Relaxed crystal structures

CrVMo2O6 (R3), relaxed in r2SCAN+U:
{"group": "R3", "cell": {"a": 5.121, "c": 14.464}, "sites": [["Mo", "3a", 0, 0, 0.348], ["Mo", "3a", 0, 0, 0.6545], ["Cr", "3a", 0, 0, 0.1558], ["V", "3a", 0, 0, 0.8486], ["O", "9b", 0.3109, 0.0092, 0.2467], ["O", "9b", 0.6842, 0.9856, 0.7556]]}

CrMo2O5 (P-1), relaxed in r2SCAN+U:
{"group": "P-1", "cell": {"a": 5.802, "b": 5.286, "c": 7.264, "alpha": 90.61, "beta": 109.25, "gamma": 62.16}, "sites": [["Mo", "1a", 0, 0, 0], ["Mo", "1b", 0, 0, 0.5], ["Mo", "2i", 0.2645, 0.3691, 0.22], ["Cr", "2i", 0.7554, 0.6217, 0.2869], ["O", "2i", -0.0042, 0.212, 0.2522], ["O", "2i", 0.8388, 0.729, 0.0592], ["O", "2i", 0.1595, 0.5665, 0.442], ["O", "2i", 0.3998, 0.6426, 0.167], ["O", "2i", 0.6189, 0.0261, 0.3344]]}

CrVMo2O6 (R3), relaxed in r2SCAN+U:
{"group": "R3", "cell": {"a": 5.167, "c": 14.232}, "sites": [["Cr", "3a", 0, 0, 0.3475], ["V", "3a", 0, 0, 0.8504], ["Mo", "3a", 0, 0, 0.1534], ["Mo", "3a", 0, 0, 0.6552], ["O", "9b", 0.3169, 0.0219, 0.254], ["O", "9b", 0.974, 0.6779, 0.7526]]}

CrVMo2O6 (P1), relaxed in r2SCAN+U:
{"group": "P1", "cell": {"a": 7.616, "b": 5.147, "c": 5.64, "alpha": 89.74, "beta": 82.91, "gamma": 89.85}, "sites": [["V", "1a", 0.153, 0, 0.306], ["V", "1a", 0.8578, -0.0067, 0.7034], ["Cr", "1a", 0.6574, 0.4932, 0.8101], ["Cr", "1a", 0.1515, 0.4961, 0.8062], ["Mo", "1a", 0.3507, -0.0046, 0.6966], ["Mo", "1a", 0.8478, 0.4971, 0.1979], ["Mo", "1a", 0.6585, -0.0051, 0.3145], ["Mo", "1a", 0.342, 0.4955, 0.1952], ["O", "1a", 0.2404, 0.3078, 0.5163], ["O", "1a", 0.3994, 0.856, 0.338], ["O", "1a", 0.0979, 0.8299, 0.6509], ["O", "1a", 0.7539, 0.6877, 0.5234], ["O", "1a", 0.6119, 0.1577, 0.6661], ["O", "1a", 0.9154, 0.1396, 0.3582], ["O", "1a", 0.7495, 0.8013, -0.0094], ["O", "1a", 0.9076, 0.3411, 0.8446], ["O", "1a", 0.5977, 0.3392, 0.1454], ["O", "1a", 0.2364, 0.186, 0.0081], ["O", "1a", 0.0976, 0.6645, 0.1393], ["O", "1a", 0.4089, 0.6285, 0.8368]]}

CrVMo2O6 (R3), relaxed in r2SCAN+U:
{"group": "R3", "cell": {"a": 5.094, "c": 29.163}, "sites": [["Mo", "3a", 0, 0, 0.076], ["Mo", "3a", 0, 0, 0.1765], ["Mo", "3a", 0, 0, 0.4205], ["Mo", "3a", 0, 0, 0.8322], ["Cr", "3a", 0, 0, 0.3247], ["Cr", "3a", 0, 0, 0.5809], ["V", "3a", 0, 0, 0.6725], ["V", "3a", 0, 0, 0.9282], ["O", "9b", 0.6894, 0.0017, 0.1262], ["O", "9b", 0.3048, 0.9947, 0.3707], ["O", "9b", 0.6947, 0.0038, 0.6259], ["O", "9b", 0.3168, 0.0125, 0.8813]]}

CrVMo2O6 (R-3), relaxed in r2SCAN+U:
{"group": "R-3", "cell": {"a": 5.104, "c": 29.048}, "sites": [["Mo", "6c", 0, 0, 0.0762], ["Mo", "6c", 0, 0, 0.4225], ["V", "6c", 0, 0, 0.1736], ["Cr", "6c", 0, 0, 0.3277], ["O", "18f", 0.6972, 0.0101, 0.1266], ["O", "18f", 0.3025, 0.9879, 0.3721]]}
